Relaxed structures from a DFT study of an O vacancy near the interface of SiO2 on Si(001)

They can include metastable forms and reference structures, such as a clean host or a free molecule. Learned potentials proposed many of the starting structures, and made any amorphous part.

A periodic cell (H6O85Si166, charge +2), relaxed in r2SCAN:
257
Lattice="12.1738 0 0 0 12.1738 0 -0.3008 0.1299 29.8115" pbc="T T T"
O 5.986 6.055 0.048
O 3.758 1.349 0.111
Si 9.363 11.25 0.166
Si 2.446 8.954 0.468
O 10.41 10.073 0.501
Si 2.239 0.873 0.588
Si 4.515 5.511 0.609
Si 7.464 6.626 0.65
Si 11.728 7.693 0.625
Si 7.114 10.562 0.635
Si 5.263 1.831 0.659
Si 11.915 3.89 0.689
Si 9.561 3.274 0.857
O 9.905 0.293 1.06
Si 2.301 10.958 1.748
Si 3.523 7.299 1.801
Si 6.082 0.044 1.941
Si 1.101 2.427 1.941
Si 12.1 5.857 1.939
Si 7.196 8.579 1.927
Si 10.905 9.419 1.949
Si 4.839 3.684 2.019
Si 8.418 4.96 1.997
Si 9.649 1.413 2.231
Si 1.756 6.624 3.237
Si 5.32 7.989 3.23
Si 0.485 10.411 3.204
Si 4.162 11.544 3.185
Si 2.93 3.121 3.288
Si 9.029 9.08 3.336
Si 7.786 0.692 3.431
Si 6.648 4.264 3.376
Si 10.25 5.545 3.359
Si 11.569 1.788 3.46
Si 1.122 8.53 4.545
Si 3.538 1.218 4.573
Si 5.989 6.155 4.621
Si 4.742 9.773 4.638
Si 10.875 3.687 4.694
Si 2.363 4.902 4.7
Si 9.649 7.325 4.749
Si 8.432 10.96 4.662
Si 12.109 12.118 4.74
Si 7.196 2.482 4.786
Si 1.77 0.611 6.027
Si 5.325 1.838 6.026
Si 0.522 4.304 6.042
Si 4.196 5.519 6.025
Si 7.795 6.719 6.045
Si 11.514 7.959 6.016
Si 2.92 9.141 5.981
Si 6.588 10.362 6.007
Si 9.059 3.071 6.074
Si 10.244 11.556 6.052
Si 9.659 1.23 7.4
Si 1.134 2.457 7.374
Si 4.766 3.678 7.385
Si 8.421 4.898 7.411
Si -0.075 6.131 7.39
Si 3.563 7.34 7.377
Si 7.202 8.549 7.397
Si 10.873 9.75 7.412
Si 2.352 10.961 7.382
Si 5.978 12.192 7.376
Si 7.813 0.639 8.734
Si 11.484 1.859 8.746
Si 2.947 3.083 8.746
Si 10.264 5.521 8.745
Si 1.748 6.722 8.749
Si 4.166 11.575 8.748
Si 6.592 4.273 8.758
Si 5.386 7.936 8.76
Si 9.036 9.139 8.764
Si 0.523 10.391 8.756
Si -0.081 0.052 10.115
Si 3.557 1.25 10.095
Si 7.225 2.461 10.115
Si 10.887 3.697 10.108
Si 2.362 4.902 10.12
Si 5.984 6.097 10.132
Si 9.632 7.305 10.133
Si 1.119 8.546 10.092
Si 4.783 9.765 10.111
Si 8.43 10.994 10.094
Si 2.946 9.138 11.438
Si 1.739 0.665 11.482
Si 5.387 1.853 11.45
Si 9.052 3.111 11.47
Si 0.552 4.286 11.479
Si 4.165 5.503 11.52
Si 7.811 6.684 11.51
Si 11.472 7.928 11.457
Si 6.607 10.397 11.459
Si 10.251 11.625 11.451
Si 9.677 1.301 12.813
Si -0.049 6.11 12.823
Si 7.182 8.553 12.792
Si 10.826 9.768 12.768
Si 2.328 10.961 12.762
Si 5.996 12.227 12.825
Si 1.177 2.492 12.89
Si 4.811 3.653 12.851
Si 8.442 4.876 12.927
Si 3.532 7.355 12.857
Si 8.984 9.202 14.123
Si 0.494 10.333 14.087
Si 4.14 11.545 14.121
Si 7.831 0.758 14.157
Si 11.486 1.91 14.211
Si 10.341 5.527 14.213
Si 1.731 6.713 14.249
Si 5.372 7.982 14.179
Si 3.049 3.026 14.273
Si 6.576 4.252 14.294
Si 8.377 11.077 15.432
Si -0.102 12.164 15.417
Si 5.986 6.188 15.532
Si 9.698 7.422 15.47
Si 3.589 1.108 15.594
Si 10.917 3.712 15.649
Si 2.509 4.908 15.589
Si 1.039 8.559 15.563
Si 4.769 9.785 15.562
Si 7.164 2.414 15.741
Si 7.941 6.622 16.732
Si 10.281 11.456 16.727
Si 1.785 0.122 16.786
Si 2.813 9.371 16.825
Si 6.452 10.927 16.769
Si 5.549 1.048 16.935
Si 8.888 3.574 16.915
Si 0.692 4.337 16.907
Si 11.241 8.487 16.897
Si 4.291 5.593 17.033
O 8.301 5.088 17.189
O 10.732 9.982 17.286
O 2.321 10.845 17.333
O 0.375 5.802 17.553
H 4.773 4.384 17.768
H 10.029 0.18 17.887
O 7.838 7.623 18.036
O 1.31 0.814 18.186
O 1.104 3.414 18.201
O 3.023 8.45 18.19
O 6.907 10.187 18.188
O 11.327 7.855 18.408
O 9.222 3.11 18.461
Si 4.114 7.335 18.658
Si 11.719 6.354 18.814
Si 6.992 8.718 18.863
Si 1.643 2.139 19.023
O 10.405 5.458 19.036
O 5.488 8.145 18.983
Si 4.662 1.351 19.117
O 3.26 2.209 19.253
Si 9.676 4.149 19.623
O 4.355 12.027 19.758
O 5.767 2.072 20.076
O 0.481 6.347 20.121
O 3.717 6.783 20.173
O 7.661 8.905 20.335
O 0.833 2.008 20.425
O 10.738 3.389 20.549
O 8.406 4.676 20.464
H 2.097 11.076 20.526
O 6.136 5.934 20.914
H 2.315 8.1 21.045
Si 3.413 11.513 20.973
O 10.669 0.82 21.131
O 8.131 1.534 21.217
Si 11.584 2.179 21.162
Si 6.621 2.047 21.44
Si 4.689 6.437 21.426
O 8.648 11.158 21.354
Si 7.274 4.968 21.547
Si 0.538 6.953 21.602
Si 9.21 0.448 21.743
O 1.647 8.125 21.74
Si 8.035 9.699 21.683
O 4.122 10.278 21.802
O 6.638 3.554 22.034
O 11.26 7.552 21.997
O 3.302 0.531 22.079
O 4.048 5.221 22.278
O 4.866 7.798 22.346
O 5.896 1.059 22.522
O 0.879 5.697 22.575
O 9.111 8.931 22.599
Si 5.103 9.352 22.631
O 6.636 9.802 22.568
O 11.878 2.606 22.705
O 7.821 5.748 22.858
Si 4.391 1.131 23.104
Si 10.368 8.124 23.199
O 10.001 4.406 23.273
O 9.318 0.547 23.363
O 4.019 2.663 23.354
Si 3.983 4.252 23.567
Si 11.159 3.457 23.872
Si 9.018 5.519 23.914
Si 1.194 5.339 24.101
O 9.802 6.916 24.129
O 11.319 9.027 24.17
O 2.57 4.534 24.281
O 11.712 0.156 24.398
O 4.616 9.677 24.382
O 4.344 0.18 24.459
O 1.996 11.174 24.477
Si 10.242 0.838 24.642
O 5.183 4.638 24.595
O 0.044 4.362 24.693
O 10.498 2.409 24.914
O 1.282 6.709 24.943
Si 3.551 11.051 24.945
O 4.782 7.178 25.079
O 8.489 4.978 25.332
Si 0.699 11.734 25.319
O 7.021 8.702 25.49
Si 5.423 8.559 25.572
Si 5.051 5.721 25.776
Si 11.265 9.225 25.781
O 9.536 0.269 25.956
O 9.684 9.376 26.081
O 1.277 0.885 26.234
O 0.024 10.532 26.173
Si 1.174 7.233 26.459
O 3.413 10.795 26.535
O 6.405 5.983 26.596
O -0.261 7.975 26.604
Si 8.139 9.319 26.557
O 3.837 5.253 26.721
O 2.343 8.341 26.664
O 7.606 10.834 26.729
Si 7.778 5.129 26.766
O 4.885 8.874 27.054
Si 8.492 12.132 27.138
O 7.25 3.71 27.289
O 2.092 3.305 27.42
O 1.412 5.943 27.446
Si 3.359 9.368 27.373
O 7.485 1.16 27.469
Si 1.555 1.815 27.49
Si 2.637 4.908 27.724
O 8.784 5.898 27.766
O 8.131 8.459 27.914
Si 7.294 2.503 28.352
O 9.366 11.757 28.428
O 1.219 1.095 28.838
Si 8.74 7.197 28.775
O 3.011 9.515 28.915
H -0.113 4.204 29.084
O 5.893 2.367 29.165
O 3.217 5.05 29.208
H 6.07 10.5 29.169
O 8.567 2.775 29.297
O 10.265 7.503 29.285
O 0.677 8.462 29.791

A periodic cell (H6O85Si166, charge +2), relaxed in r2SCAN:
257
Lattice="12.1738 0 0 0 12.1738 0 -0.3008 0.1299 29.8115" pbc="T T T"
O 0.979 8.307 0.005
O 5.976 6.035 0.087
Si 9.386 11.236 0.093
O 3.862 1.365 0.218
Si 2.472 8.934 0.395
Si 2.308 0.894 0.476
O 10.435 10.065 0.468
Si 4.481 5.513 0.589
Si 7.466 6.593 0.641
Si 11.733 7.66 0.612
Si 7.136 10.555 0.606
Si 5.332 1.914 0.697
Si 11.933 3.9 0.69
Si 9.58 3.272 0.868
O 9.907 0.275 1.019
Si 2.342 10.97 1.697
Si 3.532 7.309 1.815
Si 6.144 0.059 1.927
Si 1.132 2.411 1.903
Si 7.211 8.571 1.911
Si 10.916 9.42 1.916
Si 8.426 4.947 2.017
Si 12.115 5.848 1.98
Si 4.832 3.725 2.074
Si 9.68 1.381 2.203
Si 4.197 11.546 3.139
Si 1.776 6.625 3.244
Si 5.338 7.988 3.221
Si 0.527 10.402 3.154
Si 2.926 3.113 3.291
Si 9.047 9.072 3.314
Si 7.827 0.674 3.43
Si 11.603 1.773 3.425
Si 6.659 4.27 3.401
Si 10.256 5.536 3.373
Si 1.14 8.536 4.546
Si 3.564 1.204 4.564
Si 6.002 6.163 4.641
Si 4.768 9.784 4.625
Si 10.891 3.662 4.69
Si 2.365 4.891 4.715
Si 8.46 10.944 4.668
Si -0.036 12.101 4.716
Si 7.219 2.465 4.787
Si 9.661 7.327 4.753
Si 1.789 0.597 6.012
Si 5.343 1.827 6.019
Si 0.527 4.296 6.046
Si 4.206 5.51 6.027
Si 11.53 7.959 6.012
Si 2.944 9.147 5.969
Si 6.607 10.356 6.003
Si 10.274 11.549 6.042
Si 9.076 3.061 6.074
Si 7.811 6.723 6.054
Si 9.677 1.219 7.401
Si 1.15 2.44 7.37
Si 4.782 3.664 7.386
Si 8.437 4.891 7.413
Si -0.069 6.127 7.394
Si 3.574 7.339 7.375
Si 7.213 8.549 7.409
Si 10.891 9.747 7.416
Si 2.37 10.956 7.384
Si 5.996 12.185 7.378
Si 7.825 0.633 8.733
Si 11.498 1.851 8.745
Si 2.962 3.068 8.741
Si 1.761 6.718 8.746
Si 4.178 11.571 8.747
Si 6.608 4.265 8.756
Si 10.277 5.513 8.75
Si 5.395 7.928 8.764
Si 9.049 9.14 8.767
Si 0.537 10.389 8.757
Si -0.069 0.048 10.119
Si 3.569 1.239 10.1
Si 7.235 2.453 10.117
Si 10.901 3.685 10.111
Si 2.375 4.889 10.112
Si 5.99 6.085 10.132
Si 9.638 7.3 10.13
Si 1.132 8.543 10.09
Si 4.791 9.76 10.115
Si 8.441 10.993 10.099
Si 2.95 9.136 11.45
Si 1.746 0.659 11.486
Si 5.394 1.847 11.452
Si 9.064 3.099 11.468
Si 0.575 4.271 11.475
Si 4.178 5.486 11.521
Si 7.819 6.676 11.511
Si 11.481 7.923 11.455
Si 6.61 10.398 11.464
Si 10.254 11.63 11.456
Si 9.676 1.296 12.829
Si -0.03 6.101 12.803
Si 3.538 7.339 12.85
Si 7.186 8.547 12.783
Si 10.833 9.768 12.756
Si 2.339 10.963 12.775
Si 6 12.226 12.834
Si 1.192 2.48 12.899
Si 4.808 3.636 12.862
Si 8.443 4.859 12.918
Si 8.989 9.207 14.125
Si 0.49 10.33 14.095
Si 4.142 11.561 14.144
Si 7.823 0.756 14.175
Si 11.494 1.907 14.21
Si 10.361 5.508 14.188
Si 5.377 7.98 14.18
Si 3.054 3.01 14.302
Si 6.586 4.221 14.296
Si 1.741 6.689 14.258
Si 9.725 7.404 15.419
Si 8.361 11.07 15.442
Si -0.104 12.162 15.419
Si 5.979 6.161 15.495
Si 1.048 8.544 15.545
Si 10.923 3.712 15.637
Si 2.509 4.89 15.616
Si 4.779 9.791 15.553
Si 3.602 1.105 15.651
Si 7.144 2.389 15.781
Si 7.954 6.598 16.672
Si 10.274 11.454 16.73
Si 1.77 0.116 16.814
Si 2.825 9.361 16.828
Si 6.438 10.942 16.81
Si 8.898 3.554 16.908
Si 0.67 4.334 16.941
Si 11.245 8.47 16.904
Si 4.313 5.575 17.035
Si 5.528 1.058 17.065
O 8.3 5.07 17.128
O 10.738 9.97 17.243
O 2.312 10.827 17.317
O 0.376 5.8 17.583
H 4.801 4.344 17.725
H 10.029 0.162 17.9
O 7.868 7.642 17.913
O 1.256 0.783 18.2
O 1.001 3.366 18.208
O 3.069 8.427 18.155
O 6.904 10.171 18.189
O 9.253 3.111 18.439
O 11.335 7.856 18.404
Si 4.151 7.314 18.662
Si 7.044 8.686 18.833
Si 11.706 6.353 18.852
O 5.549 8.086 18.939
O 10.362 5.485 18.997
Si 1.56 2.11 19.06
O 3.17 2.238 19.234
Si 4.564 1.37 19.284
Si 9.674 4.16 19.62
O 4.234 12.063 19.882
O 3.72 6.747 20.134
O 0.44 6.342 20.163
O 7.842 8.813 20.222
O 5.551 2.147 20.299
O 8.384 4.63 20.436
O 0.77 1.968 20.46
O 10.78 3.447 20.515
H 2.062 11.073 20.736
O 6.06 5.719 20.804
O 10.547 0.91 21.14
O 7.927 1.445 21.098
H 2.409 8.01 21.107
O 8.733 11.144 21.134
Si 11.526 2.207 21.204
Si 3.418 11.413 21.158
Si 4.703 6.378 21.394
Si 7.263 4.929 21.54
Si 8.126 9.705 21.549
Si 6.511 2.036 21.602
Si 9.076 0.452 21.658
Si 0.547 6.95 21.658
O 4.187 10.082 21.66
O 1.715 8.055 21.771
O 11.315 7.645 22.034
O 6.73 3.535 22.167
O 5.085 7.712 22.206
O 3.955 5.285 22.308
O 6.714 9.852 22.309
O 3.371 0.308 22.376
O 9.187 9.024 22.539
O 0.791 5.676 22.626
Si 5.231 9.278 22.581
O 11.797 2.643 22.736
O 5.841 1.123 22.778
O 7.792 5.854 22.76
O 3.864 2.74 23.137
O 9.98 4.553 23.172
Si 10.398 8.223 23.219
O 8.986 0.561 23.272
Si 4.305 1.202 23.337
Si 3.863 4.281 23.569
Si 8.977 5.635 23.841
Si 11.014 3.514 23.856
O 9.763 7.016 24.102
Si 1.077 5.335 24.17
O 11.3 9.12 24.228
O 4.966 9.47 24.175
O 2.465 4.543 24.326
O 11.251 0.191 24.439
Si 9.83 0.941 24.585
O 5.068 4.573 24.622
O -0.091 4.353 24.735
O 10.119 2.52 24.759
O 4.135 0.713 24.89
O 1.153 6.717 24.991
O 1.664 11.982 24.964
O 8.433 5.069 25.246
O 4.758 7.106 25.175
Si 5.401 8.565 25.448
O 7.027 8.512 25.602
Si 0.172 12.118 25.585
Si 4.983 5.652 25.828
Si 11.175 9.333 25.836
Si 2.929 0.265 25.906
O 9.045 0.463 25.893
O 9.579 9.379 26.091
O 11.903 10.717 26.302
Si 1.137 7.365 26.467
O 2.243 8.552 26.547
O 0.263 1.279 26.555
Si 8.063 9.252 26.609
Si 7.778 5.062 26.709
O 6.336 5.781 26.69
O 11.866 8.096 26.653
O 3.773 5.207 26.78
O 4.786 9.106 26.85
O 7.466 10.743 26.83
O 3.218 11.129 26.845
O 7.445 3.552 27.174
Si 8.281 12.091 27.178
Si 1.656 1.775 27.311
Si 3.287 9.562 27.262
O 1.916 3.41 27.501
O 1.43 6.126 27.513
Si 2.527 4.923 27.744
O 8.761 5.848 27.742
O 7.266 1.02 27.772
O 8.156 8.45 28.015
Si 7.299 2.51 28.385
O 9.341 11.732 28.351
O 1.384 1.119 28.797
Si 8.742 7.129 28.759
O 3.033 9.401 28.865
H -0.115 4.269 29.099
H 6.031 10.479 29.185
O 5.918 2.618 29.25
O 8.584 2.784 29.324
O 3.149 5.088 29.252
O 10.266 7.404 29.319

A periodic cell (H6O85Si166, charge +1, net moment 1 μB), relaxed in r2SCAN:
257
Lattice="12.1738 0 0 0 12.1738 0 -0.3008 0.1299 29.8115" pbc="T T T"
O 5.998 6.068 0.06
O 3.814 1.34 0.203
Si 9.369 11.25 0.164
Si 2.252 0.876 0.501
Si 2.453 8.962 0.474
O 10.417 10.079 0.513
Si 4.517 5.52 0.597
Si 11.734 7.694 0.63
Si 7.122 10.567 0.646
Si 5.304 1.843 0.699
Si 11.935 3.901 0.687
Si 7.474 6.632 0.655
Si 9.586 3.286 0.859
O 9.898 0.298 1.06
Si 2.309 10.981 1.728
Si 3.532 7.304 1.803
Si 1.118 2.411 1.905
Si 12.108 5.859 1.947
Si 7.206 8.584 1.935
Si 6.109 0.047 1.967
Si 4.852 3.705 2.028
Si 8.431 4.965 2.001
Si 10.916 9.422 1.955
Si 9.662 1.42 2.23
Si 1.766 6.629 3.239
Si 5.326 7.994 3.234
Si 0.506 10.417 3.197
Si 4.168 11.544 3.179
Si 2.933 3.12 3.272
Si 9.039 9.086 3.343
Si 7.81 0.694 3.447
Si 11.593 1.793 3.442
Si 6.659 4.277 3.383
Si 10.259 5.551 3.365
Si 1.132 8.536 4.544
Si 3.547 1.222 4.564
Si 5.999 6.164 4.628
Si 4.75 9.781 4.638
Si 10.886 3.685 4.687
Si 2.37 4.898 4.693
Si 8.447 10.962 4.675
Si 12.12 12.123 4.732
Si 7.205 2.49 4.789
Si 9.657 7.33 4.755
Si 1.78 0.614 6.021
Si 5.331 1.841 6.021
Si 0.53 4.306 6.038
Si 4.201 5.519 6.021
Si 11.525 7.963 6.016
Si 2.929 9.145 5.981
Si 6.596 10.365 6.01
Si 9.071 3.075 6.073
Si 7.802 6.726 6.052
Si 10.261 11.559 6.056
Si 9.667 1.233 7.4
Si 1.141 2.458 7.371
Si 4.772 3.68 7.383
Si 8.43 4.901 7.412
Si -0.068 6.131 7.388
Si 3.569 7.341 7.375
Si 7.209 8.554 7.402
Si 10.884 9.752 7.415
Si 2.359 10.965 7.38
Si 5.984 12.196 7.375
Si 7.819 0.642 8.733
Si 11.492 1.861 8.746
Si 2.953 3.084 8.744
Si 10.271 5.523 8.745
Si 1.754 6.723 8.748
Si 4.172 11.578 8.747
Si 6.598 4.274 8.757
Si 5.391 7.937 8.761
Si 9.044 9.143 8.767
Si 0.532 10.393 8.758
Si -0.076 0.054 10.116
Si 3.561 1.252 10.095
Si 7.229 2.463 10.115
Si 10.892 3.698 10.109
Si 2.366 4.903 10.119
Si 5.988 6.097 10.132
Si 9.637 7.306 10.133
Si 1.125 8.546 10.092
Si 4.786 9.767 10.111
Si 8.434 10.997 10.095
Si 2.951 9.138 11.439
Si 1.743 0.666 11.482
Si 5.391 1.853 11.451
Si 9.056 3.112 11.47
Si 0.556 4.286 11.479
Si 4.169 5.503 11.519
Si 7.814 6.685 11.509
Si 11.477 7.928 11.458
Si 6.611 10.397 11.459
Si 10.256 11.627 11.452
Si 9.679 1.302 12.815
Si -0.047 6.11 12.824
Si 7.184 8.553 12.793
Si 10.828 9.768 12.767
Si 2.33 10.96 12.763
Si 5.998 12.226 12.826
Si 1.179 2.491 12.891
Si 4.812 3.653 12.852
Si 8.443 4.876 12.928
Si 3.534 7.354 12.858
Si 8.986 9.202 14.123
Si 0.495 10.331 14.086
Si 4.142 11.544 14.122
Si 7.832 0.757 14.158
Si 11.488 1.91 14.211
Si 10.342 5.526 14.213
Si 1.733 6.711 14.249
Si 5.373 7.981 14.18
Si 3.049 3.025 14.274
Si 6.576 4.252 14.295
Si 8.377 11.075 15.434
Si -0.102 12.162 15.415
Si 5.982 6.187 15.535
Si 9.698 7.421 15.47
Si 3.589 1.105 15.595
Si 10.915 3.712 15.65
Si 2.507 4.904 15.591
Si 1.039 8.556 15.562
Si 4.768 9.783 15.564
Si 7.161 2.412 15.742
Si 7.938 6.623 16.732
Si 10.282 11.453 16.727
Si 1.783 0.119 16.785
Si 2.812 9.367 16.826
Si 6.451 10.925 16.771
Si 5.546 1.046 16.94
Si 8.883 3.572 16.914
Si 0.688 4.335 16.908
Si 11.242 8.482 16.898
Si 4.287 5.59 17.036
O 8.297 5.087 17.182
O 10.736 9.979 17.285
O 2.319 10.841 17.33
O 0.374 5.799 17.555
H 4.773 4.378 17.765
H 10.032 0.177 17.888
O 7.838 7.624 18.035
O 1.301 0.808 18.182
O 1.096 3.406 18.197
O 3.017 8.442 18.187
O 6.906 10.184 18.188
O 11.327 7.85 18.408
O 9.212 3.109 18.458
Si 4.107 7.329 18.664
Si 11.715 6.348 18.819
Si 6.987 8.716 18.866
Si 1.632 2.132 19.025
O 10.397 5.453 19.024
O 5.482 8.141 18.967
Si 4.651 1.344 19.122
O 3.249 2.204 19.245
Si 9.667 4.147 19.623
O 4.341 12.018 19.748
O 5.755 2.068 20.073
O 0.471 6.335 20.126
O 3.713 6.782 20.177
O 7.649 8.899 20.338
O 0.819 2.001 20.421
O 10.733 3.386 20.538
O 8.396 4.681 20.455
H 2.089 11.072 20.526
O 6.123 5.928 20.907
H 2.308 8.098 21.036
Si 3.404 11.509 20.976
O 10.654 0.821 21.13
O 8.117 1.524 21.202
Si 11.573 2.177 21.168
O 8.639 11.15 21.339
Si 6.611 2.039 21.439
Si 4.683 6.438 21.438
Si 7.263 4.966 21.544
Si 0.524 6.964 21.604
Si 9.195 0.441 21.744
O 1.622 8.148 21.71
Si 8.022 9.698 21.687
O 4.116 10.276 21.797
O 6.634 3.549 22.024
O 11.24 7.561 21.975
O 3.296 0.54 22.063
O 4.043 5.228 22.293
O 4.862 7.805 22.339
O 5.885 1.053 22.516
O 0.874 5.725 22.586
O 9.094 8.924 22.599
O 6.625 9.809 22.566
O 11.873 2.617 22.699
Si 5.089 9.359 22.65
O 7.804 5.748 22.852
Si 4.378 1.131 23.104
Si 10.357 8.119 23.195
O 4.019 2.667 23.335
O 9.967 4.384 23.262
O 9.286 0.537 23.358
Si 3.962 4.251 23.582
Si 11.137 3.449 23.874
Si 9.002 5.508 23.909
Si 1.171 5.343 24.116
O 9.796 6.9 24.11
O 11.31 9.012 24.16
O 2.535 4.514 24.266
O 11.677 0.108 24.361
O 4.332 0.173 24.444
O 4.611 9.675 24.377
O 1.971 11.161 24.479
Si 10.235 0.815 24.633
O 5.151 4.633 24.618
O -0.002 4.385 24.682
O 10.471 2.391 24.891
O 1.282 6.701 24.968
Si 3.512 11.067 24.955
O 4.791 7.178 25.061
O 8.465 4.985 25.329
Si 0.678 11.772 25.343
O 7.012 8.705 25.495
Si 5.412 8.561 25.569
Si 5.019 5.729 25.794
Si 11.259 9.232 25.773
O 9.511 0.257 25.943
O 9.668 9.372 26.059
O 1.188 0.88 26.222
O 0.001 10.531 26.162
Si 1.161 7.24 26.482
O 3.424 10.794 26.54
O 6.383 5.977 26.609
O 11.891 7.976 26.599
Si 8.133 9.323 26.556
O 3.792 5.315 26.728
O 2.317 8.37 26.655
O 7.594 10.834 26.743
Si 7.762 5.135 26.768
O 4.872 8.859 27.053
Si 8.491 12.129 27.141
O 7.258 3.71 27.298
Si 2.027 1.69 27.415
Si 3.349 9.37 27.37
O 7.496 1.162 27.492
O 2.035 3.366 27.453
O 1.398 5.99 27.497
Si 2.594 4.886 27.732
O 8.774 5.909 27.762
O 8.136 8.469 27.92
Si 7.317 2.511 28.367
O 9.369 11.743 28.426
O 1.332 1.101 28.784
Si 8.743 7.204 28.773
O 3.02 9.502 28.92
H -0.115 4.248 29.089
O 5.938 2.381 29.212
O 3.227 5.084 29.209
H 6.059 10.507 29.191
O 8.601 2.795 29.295
O 10.267 7.504 29.295
O 0.68 8.467 29.806
